Relaxed structures from a DFT study of these cases:
- BCl3 adsorbed on amorphous Si2N2O with 1.7 NH2, 3.4 OH and 3.4 NH per nm²
- the reaction O-H* + BCl3 → O-BCl2* + HCl on amorphous Si2N2O with 1.7 NH2, 3.4 OH and 3.4 NH per nm²
- the reaction N-H* + BCl3 → N-BCl2* + HCl on amorphous Si2N2O with 1.7 NH2, 3.4 OH and 3.4 NH per nm²

They can include metastable forms and reference structures, such as a clean host or a free molecule. Learned potentials proposed many of the starting structures, and made any amorphous part.

A slab (BCl3H24N38O18Si35), relaxed in r2SCAN+rVV10 with the first 43 atoms held:
119
Lattice="10.922 0 0 0.0679 10.7905 0 0 0 30" pbc="T T F"
H 0.708 9.594 6
H 10.115 7.177 6.79
N 0.896 10.101 6.853
H 7.608 5.787 6.981
H 4.85 7.588 7.139
H 3.106 3.447 7.18
H 0.412 4.178 7.15
H 6.426 8.573 7.28
H 3.903 5.499 7.486
H 7.761 3.693 7.649
O 9.733 1.228 7.785
H 4.053 0.94 7.923
N 7.094 8.241 7.956
Si 10.594 10.637 7.956
N 2.712 3.195 8.079
Si 4.576 6.609 8.206
Si 7.427 6.565 8.23
Si 10.137 7.73 8.165
N 9.49 9.339 8.226
N 7.232 0.273 8.261
Si 1.631 9.395 8.302
H 3.095 9.39 8.338
N 7.762 3.068 8.436
Si 1.142 3.917 8.402
H 6.286 0.528 8.525
Si 8.35 1.5 8.583
N 0.922 7.84 8.628
Si 3.59 1.934 8.909
Si 7.85 9.495 8.861
N 6.018 6.035 9.082
N 8.939 6.819 9.06
N 0.775 10.541 9.269
N 3.588 7.161 9.469
O 0.424 2.97 9.571
N 1.164 5.246 9.554
Si 1.85 6.815 9.665
O 4.874 2.335 9.835
O 2.588 1.441 10.069
Si 8.107 3.356 10.133
N 8.503 1.684 10.304
N 9.365 4.446 10.44
Si 9.002 6.091 10.548
Si 0.161 4.258 10.594
Si 1.456 0.44 10.608
N 7.653 9.663 10.618
Si 6.163 5.47 10.73
N 6.688 3.83 10.955
Si 3.833 7.182 11.187
Si 7.769 0.541 11.264
Si 5.563 2.573 11.287
O 10.334 6.609 11.295
N 2.102 7.259 11.346
O 2.446 10.037 11.275
N 7.524 6.31 11.391
O 4.8 5.901 11.5
N 0.421 1.038 11.878
N 6.27 1.122 11.988
O 4.389 8.381 12.137
Si 1.804 8.781 12.073
N 0.133 9.109 12.085
O 4.566 3.392 12.253
N 0.423 4.023 12.316
Si 7.959 9.211 12.33
N 8.797 10.73 12.547
Si 10.426 7.638 12.56
Si 10.466 10.614 12.693
Si 0.819 2.416 12.854
Si 8.007 6.415 13.033
N 8.826 7.915 12.979
N 2.441 2.228 13.3
N 6.635 9.33 13.433
Si 5.922 0.17 13.459
Si 3.651 3.39 13.558
Si 10.753 5.074 13.705
N 0.373 6.738 13.706
N 2.31 8.677 13.722
Si 3.984 8.974 13.659
N 4.308 10.683 13.742
N 8.995 5.156 13.752
O 3.159 4.825 14.102
O 10.882 2.151 14.243
N 6.876 6.446 14.299
O 10.737 10.478 14.322
Si 3.252 1.136 14.391
O 6.612 0.995 14.726
Si 6.438 8.09 14.729
N 4.389 2.435 14.795
O 6.879 3.676 14.794
Si 1.382 7.668 14.786
N 4.769 8.196 14.94
Si 7.727 5.071 14.98
N 0.607 4.55 15.146
Si 0.335 0.9 15.233
Si 6.007 2.397 15.249
H 4.229 7.491 15.435
N 2.026 0.754 15.52
H 0.313 3.663 15.523
Si 2.235 5.004 15.47
H 10.784 9.078 15.546
N 2.354 6.665 15.797
O 0.516 8.469 15.911
O 7.355 8.38 16.044
H 2.255 0.145 16.298
H 7.248 9.222 16.508
N 8.1 5.226 16.633
O 10.578 1.049 16.681
H 2.656 3.211 16.745
O 2.81 4.162 16.743
H 9.632 0.905 16.818
H 2.162 6.889 16.768
H 8.913 4.736 16.986
H 8.137 6.188 16.955
N 6.068 2.516 17.071
H 5.231 3.052 17.326
Cl 4.738 0.089 17.387
H 6.843 3.127 17.351
Cl 7.72 0.383 17.853
B 6.055 1.228 18.004
Cl 5.761 1.782 19.711

A slab (BCl3H24N38O18Si35), relaxed in r2SCAN+rVV10 with the first 43 atoms held:
119
Lattice="10.922 0 0 0.0679 10.7905 0 0 0 30" pbc="T T F"
H 0.708 9.594 6
H 10.115 7.177 6.79
N 0.896 10.101 6.853
H 7.608 5.787 6.981
H 4.85 7.588 7.139
H 3.106 3.447 7.18
H 0.412 4.178 7.15
H 6.426 8.573 7.28
H 3.903 5.499 7.486
H 7.761 3.693 7.649
O 9.733 1.228 7.785
H 4.053 0.94 7.923
N 7.094 8.241 7.956
Si 10.594 10.637 7.956
N 2.712 3.195 8.079
Si 4.576 6.609 8.206
Si 7.427 6.565 8.23
Si 10.137 7.73 8.165
N 9.49 9.339 8.226
N 7.232 0.273 8.261
Si 1.631 9.395 8.302
H 3.095 9.39 8.338
N 7.762 3.068 8.436
Si 1.142 3.917 8.402
H 6.286 0.528 8.525
Si 8.35 1.5 8.583
N 0.922 7.84 8.628
Si 3.59 1.934 8.909
Si 7.85 9.495 8.861
N 6.018 6.035 9.082
N 8.939 6.819 9.06
N 0.775 10.541 9.269
N 3.588 7.161 9.469
O 0.424 2.97 9.571
N 1.164 5.246 9.554
Si 1.85 6.815 9.665
O 4.874 2.335 9.835
O 2.588 1.441 10.069
Si 8.107 3.356 10.133
N 8.503 1.684 10.304
N 9.365 4.446 10.44
Si 9.002 6.091 10.548
Si 0.161 4.258 10.594
Si 1.458 0.441 10.609
N 7.656 9.651 10.608
Si 6.161 5.465 10.729
N 6.684 3.826 10.955
Si 7.768 0.53 11.247
Si 3.83 7.175 11.187
Si 5.563 2.563 11.292
O 10.337 6.604 11.292
N 2.099 7.255 11.346
O 2.451 10.032 11.26
N 7.522 6.308 11.388
O 4.793 5.888 11.499
N 0.447 1.046 11.898
N 6.257 1.091 11.942
O 4.379 8.378 12.135
Si 1.802 8.783 12.062
N 0.13 9.113 12.063
O 4.613 3.349 12.335
N 0.434 4.016 12.324
Si 7.962 9.204 12.318
Si 10.426 7.645 12.548
N 8.798 10.726 12.53
Si 10.467 10.618 12.683
Si 0.854 2.418 12.888
Si 8.009 6.413 13.027
N 8.828 7.913 12.973
Si 5.919 0.149 13.413
N 2.471 2.232 13.379
N 6.627 9.31 13.405
Si 3.7 3.371 13.647
Si 10.755 5.084 13.704
N 8.993 5.154 13.748
N 0.365 6.753 13.702
N 2.294 8.694 13.716
Si 3.969 8.976 13.654
N 4.313 10.683 13.748
O 3.221 4.81 14.186
O 10.923 2.14 14.284
N 6.873 6.444 14.286
O 10.723 10.472 14.306
Si 3.268 1.117 14.458
O 6.658 0.994 14.622
Si 6.422 8.079 14.708
O 6.849 3.69 14.789
Si 1.358 7.694 14.783
N 4.412 2.41 14.92
N 4.754 8.187 14.927
Si 7.72 5.071 14.974
N 0.608 4.577 15.141
Si 0.344 0.858 15.24
Si 6.068 2.354 15.252
H 4.211 7.468 15.403
N 2.03 0.657 15.545
H 0.363 3.665 15.493
Si 2.231 5.03 15.504
H 10.7 9.047 15.562
N 2.337 6.705 15.784
O 0.489 8.495 15.911
O 7.31 8.391 16.044
H 2.328 10.752 16.247
O 10.406 0.972 16.613
N 8.102 5.235 16.624
H 6.997 9.136 16.575
O 2.657 4.223 16.83
H 2.203 6.944 16.761
H 7.515 1.76 16.943
H 3.313 3.518 16.862
H 8.086 6.198 16.946
N 6.591 2.201 16.992
H 8.956 4.803 16.954
Cl 5.155 10.633 17.243
H 6.765 3.136 17.38
H 10.873 0.984 17.45
B 5.766 1.366 18.076
Cl 4.401 2.441 18.668
Cl 6.94 0.916 19.409

A slab (BCl3H24N38O18Si35), relaxed in r2SCAN+rVV10 with the first 43 atoms held:
119
Lattice="10.922 0 0 0.0679 10.7905 0 0 0 30" pbc="T T F"
H 0.708 9.594 6
H 10.115 7.177 6.79
N 0.896 10.101 6.853
H 7.608 5.787 6.981
H 4.85 7.588 7.139
H 3.106 3.447 7.18
H 0.412 4.178 7.15
H 6.426 8.573 7.28
H 3.903 5.499 7.486
H 7.761 3.693 7.649
O 9.733 1.228 7.785
H 4.053 0.94 7.923
N 7.094 8.241 7.956
Si 10.594 10.637 7.956
N 2.712 3.195 8.079
Si 4.576 6.609 8.206
Si 7.427 6.565 8.23
Si 10.137 7.73 8.165
N 9.49 9.339 8.226
N 7.232 0.273 8.261
Si 1.631 9.395 8.302
H 3.095 9.39 8.338
N 7.762 3.068 8.436
Si 1.142 3.917 8.402
H 6.286 0.528 8.525
Si 8.35 1.5 8.583
N 0.922 7.84 8.628
Si 3.59 1.934 8.909
Si 7.85 9.495 8.861
N 6.018 6.035 9.082
N 8.939 6.819 9.06
N 0.775 10.541 9.269
N 3.588 7.161 9.469
O 0.424 2.97 9.571
N 1.164 5.246 9.554
Si 1.85 6.815 9.665
O 4.874 2.335 9.835
O 2.588 1.441 10.069
Si 8.107 3.356 10.133
N 8.503 1.684 10.304
N 9.365 4.446 10.44
Si 9.002 6.091 10.548
Si 0.161 4.258 10.594
Si 1.456 0.441 10.605
N 7.674 9.658 10.619
Si 6.168 5.471 10.736
N 6.689 3.831 10.952
Si 3.834 7.179 11.184
Si 7.777 0.538 11.268
Si 5.572 2.564 11.288
O 10.34 6.628 11.273
N 2.099 7.261 11.346
O 2.449 10.036 11.263
N 7.53 6.313 11.403
O 4.802 5.903 11.504
N 0.431 1.027 11.888
N 6.27 1.104 11.968
O 4.372 8.389 12.125
Si 1.81 8.787 12.061
N 0.142 9.117 12.138
O 4.593 3.371 12.279
N 0.435 4.025 12.305
Si 7.962 9.203 12.333
Si 10.429 7.631 12.551
N 8.805 10.726 12.559
Si 10.468 10.627 12.727
Si 0.846 2.422 12.835
N 8.84 7.914 12.995
Si 8.015 6.411 13.054
N 2.459 2.214 13.291
N 6.632 9.321 13.42
Si 5.929 0.172 13.459
Si 3.681 3.363 13.584
Si 10.74 5.032 13.712
N 0.378 6.707 13.684
N 2.306 8.686 13.72
Si 3.994 8.975 13.654
N 8.991 5.144 13.761
N 4.311 10.675 13.757
O 3.16 4.802 14.093
O 10.862 2.168 14.184
N 6.912 6.467 14.332
Si 3.246 1.128 14.403
O 10.719 10.507 14.407
O 6.607 1.003 14.694
Si 1.432 7.595 14.701
Si 6.427 8.098 14.74
O 6.727 3.72 14.753
N 4.365 2.416 14.86
N 4.751 8.158 14.916
Si 7.692 5.015 14.991
N 0.637 4.516 15.124
H 10.957 9.347 15.227
Si 0.324 1.021 15.257
Si 6.02 2.374 15.35
H 4.235 7.39 15.333
N 2.003 0.732 15.505
Si 2.252 4.971 15.471
O 0.396 8.512 15.746
H 0.186 3.875 15.76
N 2.358 6.654 15.75
O 7.096 8.581 16.131
H 2.206 0.151 16.315
H 8.042 8.699 16.26
H 3.332 3.355 16.486
O 10.477 1.382 16.615
N 8.139 5.012 16.603
O 2.853 4.16 16.735
H 2.451 6.966 16.709
N 6.324 2.281 17.019
H 8.786 5.67 17.011
H 8.036 4.163 17.14
H 10.182 0.678 17.211
B 0.232 8.456 17.247
H 6.399 1.369 17.443
H 5.929 2.949 17.662
Cl 9.651 9.465 17.688
Cl 10.872 6.739 17.818
Cl 1.755 9.173 18.02

A slab (BCl3H24N38O18Si35), relaxed in r2SCAN+rVV10 with the first 43 atoms held:
119
Lattice="10.922 0 0 0.0679 10.7905 0 0 0 30" pbc="T T F"
H 0.708 9.594 6
H 10.115 7.177 6.79
N 0.896 10.101 6.853
H 7.608 5.787 6.981
H 4.85 7.588 7.139
H 3.106 3.447 7.18
H 0.412 4.178 7.15
H 6.426 8.573 7.28
H 3.903 5.499 7.486
H 7.761 3.693 7.649
O 9.733 1.228 7.785
H 4.053 0.94 7.923
N 7.094 8.241 7.956
Si 10.594 10.637 7.956
N 2.712 3.195 8.079
Si 4.576 6.609 8.206
Si 7.427 6.565 8.23
Si 10.137 7.73 8.165
N 9.49 9.339 8.226
N 7.232 0.273 8.261
Si 1.631 9.395 8.302
H 3.095 9.39 8.338
N 7.762 3.068 8.436
Si 1.142 3.917 8.402
H 6.286 0.528 8.525
Si 8.35 1.5 8.583
N 0.922 7.84 8.628
Si 3.59 1.934 8.909
Si 7.85 9.495 8.861
N 6.018 6.035 9.082
N 8.939 6.819 9.06
N 0.775 10.541 9.269
N 3.588 7.161 9.469
O 0.424 2.97 9.571
N 1.164 5.246 9.554
Si 1.85 6.815 9.665
O 4.874 2.335 9.835
O 2.588 1.441 10.069
Si 8.107 3.356 10.133
N 8.503 1.684 10.304
N 9.365 4.446 10.44
Si 9.002 6.091 10.548
Si 0.161 4.258 10.594
Si 1.461 0.436 10.611
N 7.658 9.652 10.607
Si 6.162 5.467 10.73
N 6.685 3.828 10.956
Si 7.766 0.532 11.248
Si 3.832 7.172 11.187
Si 5.558 2.57 11.296
O 10.338 6.614 11.282
N 2.101 7.256 11.346
O 2.456 10.032 11.27
N 7.521 6.316 11.389
O 4.793 5.884 11.498
N 0.447 1.038 11.9
N 6.255 1.094 11.944
O 4.387 8.364 12.145
Si 1.816 8.781 12.075
N 0.145 9.115 12.095
O 4.607 3.364 12.335
N 0.441 4.01 12.315
Si 7.966 9.202 12.313
Si 10.436 7.639 12.549
N 8.8 10.724 12.528
Si 10.467 10.62 12.695
Si 0.863 2.413 12.878
Si 8.007 6.42 13.03
N 8.839 7.916 12.979
Si 5.924 0.147 13.415
N 2.478 2.219 13.359
N 6.632 9.306 13.397
Si 3.698 3.365 13.656
N 8.995 5.148 13.714
Si 10.75 5.07 13.679
N 0.38 6.729 13.682
N 2.316 8.664 13.726
Si 3.99 8.955 13.67
N 4.322 10.663 13.761
O 3.182 4.784 14.216
O 10.931 2.148 14.272
N 6.912 6.455 14.322
O 10.698 10.491 14.334
Si 3.271 1.108 14.441
O 6.655 0.993 14.626
Si 6.449 8.097 14.726
O 6.78 3.733 14.766
Si 1.376 7.653 14.776
N 4.417 2.384 14.899
Si 7.762 5.033 14.96
N 4.779 8.185 14.957
N 0.544 4.579 15.145
Si 0.352 0.885 15.246
Si 6.067 2.367 15.242
H 4.257 7.444 15.42
H 10.86 9.168 15.415
N 2.033 0.634 15.517
H 0.249 3.697 15.533
Si 2.171 4.982 15.524
N 2.32 6.66 15.809
O 0.462 8.476 15.852
H 8.197 8.459 16.092
O 7.243 8.576 16.069
H 2.311 10.716 16.21
N 8.432 4.97 16.513
O 10.448 0.976 16.637
H 9.365 5.341 16.634
O 2.459 4.038 16.796
H 2.155 6.914 16.778
N 6.658 2.185 16.961
H 7.577 2.648 16.983
H 6.848 1.194 17.127
H 3.352 3.938 17.152
H 7.857 5.127 17.33
H 10.929 1.233 17.427
Cl 5.399 4.519 17.808
B 5.843 2.728 18.205
Cl 4.336 1.694 18.37
Cl 6.935 2.658 19.665

A slab (BCl3H24N38O18Si35), relaxed in r2SCAN+rVV10 with the first 43 atoms held:
119
Lattice="10.922 0 0 0.0679 10.7905 0 0 0 30" pbc="T T F"
H 0.708 9.594 6
H 10.115 7.177 6.79
N 0.896 10.101 6.853
H 7.608 5.787 6.981
H 4.85 7.588 7.139
H 3.106 3.447 7.18
H 0.412 4.178 7.15
H 6.426 8.573 7.28
H 3.903 5.499 7.486
H 7.761 3.693 7.649
O 9.733 1.228 7.785
H 4.053 0.94 7.923
N 7.094 8.241 7.956
Si 10.594 10.637 7.956
N 2.712 3.195 8.079
Si 4.576 6.609 8.206
Si 7.427 6.565 8.23
Si 10.137 7.73 8.165
N 9.49 9.339 8.226
N 7.232 0.273 8.261
Si 1.631 9.395 8.302
H 3.095 9.39 8.338
N 7.762 3.068 8.436
Si 1.142 3.917 8.402
H 6.286 0.528 8.525
Si 8.35 1.5 8.583
N 0.922 7.84 8.628
Si 3.59 1.934 8.909
Si 7.85 9.495 8.861
N 6.018 6.035 9.082
N 8.939 6.819 9.06
N 0.775 10.541 9.269
N 3.588 7.161 9.469
O 0.424 2.97 9.571
N 1.164 5.246 9.554
Si 1.85 6.815 9.665
O 4.874 2.335 9.835
O 2.588 1.441 10.069
Si 8.107 3.356 10.133
N 8.503 1.684 10.304
N 9.365 4.446 10.44
Si 9.002 6.091 10.548
Si 0.161 4.258 10.594
Si 1.46 0.436 10.608
N 7.663 9.642 10.605
Si 6.16 5.461 10.728
N 6.682 3.821 10.953
Si 7.775 0.518 11.235
Si 3.83 7.165 11.191
Si 5.585 2.541 11.285
O 10.338 6.606 11.287
N 2.101 7.253 11.347
O 2.453 10.03 11.263
N 7.52 6.302 11.385
O 4.778 5.859 11.49
N 0.445 1.04 11.894
N 6.258 1.065 11.912
Si 1.805 8.78 12.069
N 0.134 9.109 12.071
O 4.389 8.355 12.15
N 0.429 4.018 12.322
Si 7.96 9.204 12.322
O 4.675 3.275 12.407
N 8.799 10.725 12.525
Si 10.423 7.639 12.55
Si 10.466 10.613 12.682
Si 0.826 2.419 12.877
Si 7.993 6.409 13.033
N 8.822 7.909 12.967
Si 5.917 0.166 13.404
N 2.46 2.227 13.36
N 6.626 9.332 13.41
Si 3.663 3.387 13.619
Si 10.74 5.082 13.714
N 0.368 6.746 13.697
N 2.302 8.696 13.719
Si 3.981 8.964 13.668
N 4.304 10.695 13.74
N 8.983 5.161 13.762
O 3.176 4.814 14.138
O 10.903 2.152 14.268
N 6.852 6.448 14.275
O 10.71 10.481 14.307
Si 3.197 1.071 14.42
O 6.579 1.067 14.59
Si 6.449 8.097 14.718
Si 1.357 7.693 14.787
O 6.776 3.75 14.889
N 4.345 2.439 15.021
Si 7.719 5.084 15.009
N 4.779 8.227 14.96
N 0.602 4.577 15.148
Si 0.3 0.88 15.249
Si 6.127 2.369 15.425
N 1.991 0.665 15.534
Si 2.218 5.053 15.492
H 4.265 7.503 15.461
H 10.71 9.073 15.525
H 0.307 3.724 15.595
H 3.858 2.848 15.847
N 2.344 6.714 15.776
O 0.462 8.487 15.891
O 7.383 8.539 15.976
H 2.198 0.026 16.295
H 7.766 7.809 16.479
N 8.345 5.338 16.552
H 9.54 0.981 16.739
O 10.499 0.99 16.679
O 2.754 4.097 16.676
H 9.336 5.481 16.681
H 2.262 6.936 16.768
N 6.489 2.085 17.038
H 6.356 1.145 17.386
H 7.887 4.998 17.384
Cl 5.138 5.212 17.433
H 6.188 2.754 17.736
B 3.423 4.415 17.901
Cl 3.735 2.862 18.847
Cl 2.483 5.651 18.907

A slab (BCl2H23N38O18Si35), relaxed in r2SCAN+rVV10 with the first 43 atoms held:
117
Lattice="10.922 0 0 0.0679 10.7905 0 0 0 30" pbc="T T F"
H 0.708 9.594 6
H 10.115 7.177 6.79
N 0.896 10.101 6.853
H 7.609 5.787 6.981
H 4.85 7.588 7.139
H 3.106 3.447 7.18
H 0.412 4.178 7.151
H 6.426 8.573 7.281
H 3.903 5.499 7.486
H 7.761 3.693 7.649
O 9.733 1.228 7.785
H 4.053 0.94 7.923
N 7.094 8.241 7.956
Si 10.594 10.637 7.956
N 2.712 3.195 8.079
Si 4.576 6.609 8.206
Si 7.427 6.565 8.23
Si 10.137 7.73 8.165
N 9.49 9.339 8.226
N 7.232 0.273 8.261
Si 1.631 9.395 8.302
H 3.095 9.39 8.338
N 7.762 3.069 8.437
Si 1.142 3.917 8.402
H 6.286 0.528 8.525
Si 8.35 1.501 8.583
N 0.922 7.84 8.628
Si 3.59 1.934 8.909
Si 7.85 9.495 8.861
N 6.018 6.035 9.082
N 8.939 6.819 9.06
N 0.775 10.541 9.269
N 3.588 7.161 9.469
O 0.424 2.97 9.571
N 1.164 5.246 9.554
Si 1.85 6.815 9.665
O 4.874 2.335 9.835
O 2.588 1.441 10.069
Si 8.107 3.356 10.133
N 8.503 1.684 10.305
N 9.365 4.446 10.44
Si 9.002 6.091 10.548
Si 0.161 4.258 10.594
Si 1.455 0.443 10.608
N 7.656 9.66 10.614
Si 6.164 5.469 10.732
N 6.687 3.83 10.953
Si 3.831 7.18 11.185
Si 7.768 0.54 11.261
Si 5.567 2.568 11.289
O 10.336 6.61 11.288
N 2.1 7.258 11.345
O 2.447 10.037 11.267
N 7.525 6.311 11.396
O 4.8 5.901 11.503
N 0.429 1.042 11.887
N 6.269 1.113 11.977
O 4.382 8.389 12.125
Si 1.798 8.785 12.06
N 0.128 9.113 12.07
O 4.591 3.371 12.285
N 0.423 4.02 12.32
Si 7.965 9.209 12.319
N 8.795 10.73 12.544
Si 10.429 7.64 12.55
Si 10.466 10.617 12.69
Si 0.836 2.419 12.868
Si 8.02 6.415 13.036
N 8.832 7.919 12.978
N 2.457 2.228 13.319
N 6.634 9.327 13.417
Si 5.923 0.18 13.459
Si 3.684 3.374 13.595
Si 3.964 8.983 13.641
Si 10.751 5.071 13.714
N 0.368 6.74 13.7
N 2.294 8.687 13.711
N 8.989 5.155 13.758
N 4.311 10.681 13.751
O 3.188 4.822 14.1
O 10.911 2.148 14.262
N 6.9 6.467 14.31
O 10.725 10.474 14.319
Si 3.253 1.131 14.41
O 6.597 0.987 14.725
Si 6.399 8.082 14.663
O 6.765 3.721 14.786
Si 1.372 7.673 14.776
N 4.379 2.42 14.866
N 4.744 8.171 14.908
Si 7.705 5.037 14.98
N 0.624 4.568 15.147
Si 0.344 0.884 15.236
Si 6.03 2.381 15.365
H 4.198 7.44 15.362
N 2.03 0.682 15.513
Si 2.258 5.012 15.461
H 10.787 9.092 15.537
H 0.319 3.714 15.584
N 2.362 6.682 15.773
O 0.505 8.471 15.907
O 7.275 8.542 16.002
H 2.302 10.779 16.225
H 3.358 3.383 16.455
N 8.133 5.141 16.608
O 10.559 1.001 16.68
O 2.835 4.157 16.714
H 2.226 6.922 16.749
H 9.629 0.77 16.769
H 8.822 5.816 16.907
N 6.359 2.34 17.035
H 8.189 4.289 17.147
B 7.118 9.26 17.1
H 6.165 1.493 17.551
H 6.115 3.147 17.59
Cl 5.541 9.79 17.718
Cl 8.537 9.704 18.057

A slab (H24N38O18Si35), relaxed in r2SCAN+rVV10 with the first 43 atoms held:
115
Lattice="10.922 0 0 0.0679 10.7905 0 0 0 30" pbc="T T F"
H 0.708 9.594 6
H 10.115 7.177 6.79
N 0.896 10.101 6.853
H 7.608 5.787 6.981
H 4.85 7.588 7.139
H 3.106 3.447 7.18
H 0.412 4.178 7.15
H 6.426 8.573 7.28
H 3.903 5.499 7.486
H 7.761 3.693 7.649
O 9.733 1.228 7.785
H 4.053 0.94 7.923
N 7.094 8.241 7.956
Si 10.594 10.637 7.956
N 2.712 3.195 8.079
Si 4.576 6.609 8.206
Si 7.427 6.565 8.23
Si 10.137 7.73 8.165
N 9.49 9.339 8.226
N 7.232 0.273 8.261
Si 1.631 9.395 8.302
H 3.095 9.39 8.338
N 7.762 3.068 8.436
Si 1.142 3.917 8.402
H 6.286 0.528 8.525
Si 8.35 1.5 8.583
N 0.922 7.84 8.628
Si 3.59 1.934 8.909
Si 7.85 9.495 8.861
N 6.018 6.035 9.082
N 8.939 6.819 9.06
N 0.775 10.541 9.269
N 3.588 7.161 9.469
O 0.424 2.97 9.571
N 1.164 5.246 9.554
Si 1.85 6.815 9.665
O 4.874 2.335 9.835
O 2.588 1.441 10.069
Si 8.107 3.356 10.133
N 8.503 1.684 10.304
N 9.365 4.446 10.44
Si 9.002 6.091 10.548
Si 0.161 4.258 10.594
Si 1.458 0.44 10.608
N 7.652 9.656 10.613
Si 6.162 5.466 10.728
N 6.686 3.828 10.954
Si 3.834 7.177 11.188
Si 7.765 0.535 11.253
Si 5.567 2.564 11.289
O 10.337 6.606 11.29
N 2.103 7.256 11.347
O 2.451 10.035 11.27
N 7.522 6.309 11.388
O 4.795 5.891 11.498
N 0.433 1.041 11.885
N 6.264 1.105 11.963
O 4.389 8.375 12.142
Si 1.806 8.781 12.067
N 0.135 9.107 12.069
O 4.602 3.359 12.306
N 0.42 4.017 12.322
Si 7.958 9.213 12.328
Si 10.423 7.64 12.549
N 8.799 10.73 12.534
Si 10.466 10.613 12.677
Si 0.833 2.415 12.869
Si 7.998 6.416 13.03
N 8.825 7.915 12.972
N 2.452 2.229 13.331
N 6.637 9.342 13.433
Si 5.926 0.188 13.455
Si 3.68 3.374 13.606
Si 10.745 5.072 13.706
N 0.363 6.74 13.701
N 2.308 8.682 13.719
Si 3.985 8.98 13.661
N 8.981 5.154 13.753
N 4.313 10.689 13.761
O 3.174 4.822 14.104
O 10.905 2.144 14.266
N 6.872 6.456 14.293
O 10.726 10.466 14.303
Si 3.245 1.13 14.422
O 6.613 1.04 14.68
Si 6.446 8.104 14.718
Si 1.372 7.673 14.775
N 4.362 2.429 14.894
O 6.736 3.766 14.942
N 4.773 8.21 14.95
Si 7.717 5.065 14.989
Si 0.331 0.871 15.23
N 0.603 4.574 15.154
Si 6.011 2.373 15.396
H 4.245 7.464 15.397
N 2.015 0.676 15.523
H 0.329 3.684 15.541
Si 2.243 5.013 15.464
H 10.779 9.093 15.512
N 2.346 6.68 15.782
O 0.489 8.471 15.897
O 7.339 8.529 16.022
H 2.285 10.749 16.211
H 3.338 3.377 16.435
H 7.742 7.788 16.489
N 8.31 5.289 16.567
H 9.543 0.853 16.65
O 10.5 0.952 16.659
O 2.814 4.146 16.713
H 9.273 5.586 16.661
H 2.208 6.92 16.758
N 6.309 2.169 17.063
H 8.085 4.601 17.27
H 6.247 1.235 17.438
H 5.954 2.836 17.731

A slab (BCl2H23N38O18Si35), relaxed in r2SCAN+rVV10 with the first 43 atoms held:
117
Lattice="10.922 0 0 0.0679 10.7905 0 0 0 30" pbc="T T F"
H 0.708 9.594 6
H 10.115 7.177 6.79
N 0.896 10.101 6.853
H 7.608 5.787 6.981
H 4.85 7.588 7.139
H 3.106 3.447 7.18
H 0.412 4.178 7.15
H 6.426 8.573 7.28
H 3.903 5.499 7.486
H 7.761 3.693 7.649
O 9.733 1.228 7.785
H 4.053 0.94 7.923
N 7.094 8.241 7.956
Si 10.594 10.637 7.956
N 2.712 3.195 8.079
Si 4.576 6.609 8.206
Si 7.427 6.565 8.23
Si 10.137 7.73 8.165
N 9.49 9.339 8.226
N 7.232 0.273 8.261
Si 1.631 9.395 8.302
H 3.095 9.39 8.338
N 7.762 3.068 8.436
Si 1.142 3.917 8.402
H 6.286 0.528 8.525
Si 8.35 1.5 8.583
N 0.922 7.84 8.628
Si 3.59 1.934 8.909
Si 7.85 9.495 8.861
N 6.018 6.035 9.082
N 8.939 6.819 9.06
N 0.775 10.541 9.269
N 3.588 7.161 9.469
O 0.424 2.97 9.571
N 1.164 5.246 9.554
Si 1.85 6.815 9.665
O 4.874 2.335 9.835
O 2.588 1.441 10.069
Si 8.107 3.356 10.133
N 8.503 1.684 10.304
N 9.365 4.446 10.44
Si 9.002 6.091 10.548
Si 0.161 4.258 10.594
Si 1.456 0.443 10.608
N 7.65 9.66 10.612
Si 6.161 5.467 10.727
N 6.687 3.83 10.953
Si 3.832 7.178 11.188
Si 7.764 0.54 11.256
Si 5.565 2.571 11.289
O 10.333 6.601 11.298
N 2.102 7.253 11.346
O 2.446 10.034 11.268
N 7.523 6.306 11.389
O 4.798 5.896 11.499
N 0.431 1.045 11.886
N 6.27 1.119 11.97
N 0.124 9.103 12.047
O 4.389 8.376 12.14
Si 1.795 8.779 12.059
O 4.593 3.375 12.292
N 0.406 4.017 12.33
Si 7.957 9.213 12.322
N 8.796 10.73 12.536
Si 10.417 7.641 12.553
Si 10.466 10.609 12.666
Si 0.825 2.417 12.883
Si 7.998 6.408 13.031
N 8.816 7.913 12.976
N 2.451 2.24 13.326
N 6.63 9.348 13.418
Si 5.928 0.202 13.458
Si 3.679 3.384 13.599
Si 3.97 8.994 13.648
Si 10.742 5.078 13.724
N 0.357 6.748 13.707
N 2.299 8.685 13.71
N 4.314 10.697 13.74
N 8.974 5.159 13.785
O 3.191 4.83 14.115
O 10.914 2.121 14.289
N 6.843 6.454 14.273
O 10.741 10.442 14.282
Si 3.255 1.14 14.403
O 6.604 1.028 14.711
Si 6.415 8.1 14.679
Si 1.372 7.677 14.78
N 4.383 2.431 14.861
N 4.755 8.233 14.95
O 6.892 3.702 15.028
Si 7.706 5.106 15.018
N 0.62 4.568 15.147
Si 0.36 0.828 15.223
Si 6.003 2.38 15.432
H 4.22 7.491 15.401
N 2.044 0.651 15.504
Si 2.251 5.015 15.472
H 0.325 3.707 15.58
H 10.762 9.066 15.565
N 2.358 6.687 15.778
O 0.52 8.48 15.918
O 7.35 8.417 15.998
H 2.32 10.706 16.17
H 7.239 9.288 16.391
H 3.451 3.478 16.534
N 8.175 5.639 16.589
H 9.599 0.786 16.665
O 10.559 0.811 16.668
O 2.791 4.156 16.733
H 8.044 6.65 16.666
H 2.198 6.917 16.754
N 6.018 2.307 17.121
H 5.424 1.682 17.64
H 6.817 2.604 17.659
Cl 9.298 3.364 17.683
B 8.877 5.086 17.654
Cl 9.38 6.071 19.023
